Relaxed surfaces of CuNi2In6 (I4/mmm)

Miller indices refer to the conventional cell with roughly a = 4.3 Å, c = 18.4 Å. A slab's termination, or an adsorbate's site, needn't be the most stable one. Unless it was free, the lattice is the bulk crystal's, which may come from another functional.

A (103) slab (3 Cu, 18 In and 6 Ni atoms), relaxed in RPBE:
27
Lattice="4.5016 0 0 -2.2508 11.6986 0 0 0 23.5879" pbc="T T F"
In 0.001 2.461 7.177
In 2.252 6.641 7.241
In 0.002 10.349 7.329
Cu 2.253 3.889 8.028
Ni 0.002 7.81 8.201
Ni 2.253 11.655 8.21
In 2.253 1.253 8.995
In 0.002 5.228 8.959
In 2.253 9.095 9.122
In 2.253 3.954 10.84
In 0.001 7.799 10.908
In 2.252 11.66 10.896
Ni 0.001 5.204 11.72
Cu 2.251 1.306 11.794
Ni 2.25 9.106 11.868
In -0.001 2.649 12.692
In 2.25 6.51 12.68
In -0.002 10.356 12.748
In -0.002 5.215 14.466
In 2.249 1.358 14.593
In 2.249 9.082 14.629
Ni -0.002 2.655 15.378
Ni 2.249 6.5 15.387
Cu -0.002 10.421 15.56
In 2.249 3.961 16.259
In -0.002 7.669 16.347
In -0.001 0.15 16.411

A (103) slab with H added as an adsorbate (6 Cu, 1 H, 36 In and 12 Ni atoms), relaxed in RPBE with the first 30 atoms held:
55
Lattice="9.0031 0 0 -2.2508 11.6986 0 0 0 23.5879" pbc="T T F"
In 0.001 2.461 5.927
In 4.503 2.461 5.927
In 2.252 6.641 5.991
In 6.754 6.641 5.991
In 0.002 10.349 6.079
In 4.503 10.349 6.079
Cu 2.253 3.889 6.778
Cu 6.754 3.889 6.778
Ni 0.002 7.81 6.951
Ni 4.504 7.81 6.951
Ni 2.253 11.655 6.96
Ni 6.755 11.655 6.96
In 2.253 1.253 7.745
In 6.754 1.253 7.745
In 0.002 5.228 7.709
In 4.504 5.228 7.709
In 2.253 9.095 7.872
In 6.754 9.095 7.872
In 2.253 3.954 9.59
In 6.754 3.954 9.59
In 2.252 11.66 9.646
In 6.754 11.66 9.646
In 0.001 7.799 9.658
In 4.502 7.799 9.658
Cu 2.251 1.306 10.544
Cu 6.752 1.306 10.544
Ni 0.001 5.204 10.47
Ni 4.503 5.204 10.47
Ni 2.25 9.106 10.618
Ni 6.751 9.106 10.618
In 2.247 6.505 11.435
In 6.767 6.498 11.428
In 0.003 2.64 11.513
In 4.51 2.637 11.467
In 0.003 10.358 11.506
In 4.504 10.361 11.507
In 0.011 5.206 13.221
In 4.501 5.214 13.196
In 2.263 1.354 13.347
In 6.758 1.352 13.36
In 6.757 9.044 13.369
In 2.254 9.061 13.389
Ni 4.493 2.642 14.176
Ni 2.246 6.466 14.163
Ni 6.755 6.468 14.156
Ni 0.004 2.648 14.285
Cu 0.008 10.399 14.327
Cu 4.493 10.397 14.324
In 2.286 3.96 15.104
In 6.717 3.958 15.061
In -0.003 7.636 15.13
In 4.499 7.636 15.127
In -0.001 0.081 15.155
In 4.495 0.148 15.211
H 0.266 3.037 15.755

A (103) slab with H added as an adsorbate (6 Cu, 1 H, 36 In and 12 Ni atoms), relaxed in RPBE with the first 30 atoms held:
55
Lattice="9.0031 0 0 -2.2508 11.6986 0 0 0 23.5879" pbc="T T F"
In 0.001 2.461 5.927
In 4.503 2.461 5.927
In 2.252 6.641 5.991
In 6.754 6.641 5.991
In 0.002 10.349 6.079
In 4.503 10.349 6.079
Cu 2.253 3.889 6.778
Cu 6.754 3.889 6.778
Ni 0.002 7.81 6.951
Ni 4.504 7.81 6.951
Ni 2.253 11.655 6.96
Ni 6.755 11.655 6.96
In 2.253 1.253 7.745
In 6.754 1.253 7.745
In 0.002 5.228 7.709
In 4.504 5.228 7.709
In 2.253 9.095 7.872
In 6.754 9.095 7.872
In 2.253 3.954 9.59
In 6.754 3.954 9.59
In 2.252 11.66 9.646
In 6.754 11.66 9.646
In 0.001 7.799 9.658
In 4.502 7.799 9.658
Cu 2.251 1.306 10.544
Cu 6.752 1.306 10.544
Ni 0.001 5.204 10.47
Ni 4.503 5.204 10.47
Ni 2.25 9.106 10.618
Ni 6.751 9.106 10.618
In 0.017 2.644 11.445
In 2.256 6.515 11.442
In 6.761 6.512 11.44
In 4.492 2.64 11.452
In 4.498 10.338 11.517
In 0.009 10.346 11.569
In 0.021 5.174 13.218
In 4.513 5.189 13.225
In 2.252 1.327 13.342
In 6.787 1.346 13.299
In 2.259 9.098 13.418
In 6.771 9.085 13.379
Ni 4.52 2.627 14.145
Ni 6.765 6.479 14.144
Ni 0.025 2.615 14.157
Ni 2.269 6.478 14.154
Cu 4.564 10.408 14.351
Cu 0.018 10.414 14.466
In 2.259 3.927 15.046
In 6.762 3.936 15.03
In 0.008 7.599 15.105
In 4.518 7.644 15.108
In 4.576 0.169 15.194
In 8.926 0.224 15.383
H -0.607 10.876 15.891

A (103) slab with CO added as an adsorbate (1 C, 6 Cu, 36 In, 12 Ni and 1 O atoms), relaxed in RPBE with the first 30 atoms held:
56
Lattice="9.0031 0 0 -2.2508 11.6986 0 0 0 23.5879" pbc="T T F"
In 0.001 2.461 5.927
In 4.503 2.461 5.927
In 2.252 6.641 5.991
In 6.754 6.641 5.991
In 0.002 10.349 6.079
In 4.503 10.349 6.079
Cu 2.253 3.889 6.778
Cu 6.754 3.889 6.778
Ni 0.002 7.81 6.951
Ni 4.504 7.81 6.951
Ni 2.253 11.655 6.96
Ni 6.755 11.655 6.96
In 2.253 1.253 7.745
In 6.754 1.253 7.745
In 0.002 5.228 7.709
In 4.504 5.228 7.709
In 2.253 9.095 7.872
In 6.754 9.095 7.872
In 2.253 3.954 9.59
In 6.754 3.954 9.59
In 2.252 11.66 9.646
In 6.754 11.66 9.646
In 0.001 7.799 9.658
In 4.502 7.799 9.658
Cu 2.251 1.306 10.544
Cu 6.752 1.306 10.544
Ni 0.001 5.204 10.47
Ni 4.503 5.204 10.47
Ni 2.25 9.106 10.618
Ni 6.751 9.106 10.618
In 2.22 6.501 11.434
In 6.79 6.487 11.421
In 4.507 2.629 11.47
In 0.003 10.367 11.505
In 4.505 10.373 11.5
In 0.004 2.647 11.557
In 4.507 5.252 13.134
In 0.009 5.168 13.289
In 6.747 9.028 13.332
In 2.229 1.382 13.395
In 6.791 1.378 13.396
In 2.272 9.062 13.376
Ni 4.507 2.627 14.152
Ni 2.252 6.489 14.154
Ni 6.758 6.493 14.155
Cu 0.029 10.39 14.308
Cu 4.486 10.39 14.311
Ni 0.003 2.645 14.573
In 2.434 4.03 15.085
In 6.573 4.032 15.078
In 4.502 7.624 15.147
In 0.002 7.66 15.108
In 6.759 11.632 15.137
In 4.502 0.138 15.168
C -0.002 2.766 16.34
O -0.005 2.804 17.511

A (103) slab (6 Cu, 36 In and 12 Ni atoms), relaxed in RPBE with the first 30 atoms held:
54
Lattice="9.0031 0 0 -2.2508 11.6986 0 0 0 23.5879" pbc="T T F"
In 0.001 2.461 5.927
In 4.503 2.461 5.927
In 2.252 6.641 5.991
In 6.754 6.641 5.991
In 0.002 10.349 6.079
In 4.503 10.349 6.079
Cu 2.253 3.889 6.778
Cu 6.754 3.889 6.778
Ni 0.002 7.81 6.951
Ni 4.504 7.81 6.951
Ni 2.253 11.655 6.96
Ni 6.755 11.655 6.96
In 2.253 1.253 7.745
In 6.754 1.253 7.745
In 0.002 5.228 7.709
In 4.504 5.228 7.709
In 2.253 9.095 7.872
In 6.754 9.095 7.872
In 2.253 3.954 9.59
In 6.754 3.954 9.59
In 2.252 11.66 9.646
In 6.754 11.66 9.646
In 0.001 7.799 9.658
In 4.502 7.799 9.658
Cu 2.251 1.306 10.544
Cu 6.752 1.306 10.544
Ni 0.001 5.204 10.47
Ni 4.503 5.204 10.47
Ni 2.25 9.106 10.618
Ni 6.751 9.106 10.618
In 2.256 6.506 11.433
In 6.757 6.507 11.433
In 0.005 2.643 11.453
In 4.507 2.643 11.453
In 0.004 10.351 11.501
In 4.505 10.351 11.501
In 0.007 5.203 13.226
In 4.509 5.203 13.227
In 2.259 1.339 13.347
In 6.761 1.339 13.347
In 2.257 9.08 13.389
In 6.76 9.081 13.39
Ni 0.005 2.642 14.148
Ni 4.506 2.643 14.146
Ni 2.255 6.485 14.146
Ni 6.757 6.484 14.146
Cu 0.004 10.41 14.326
Cu 4.506 10.41 14.328
In 2.249 3.94 15.03
In 6.753 3.939 15.03
In 0 7.648 15.114
In 4.502 7.648 15.113
In 4.501 0.149 15.206
In 0 0.151 15.212
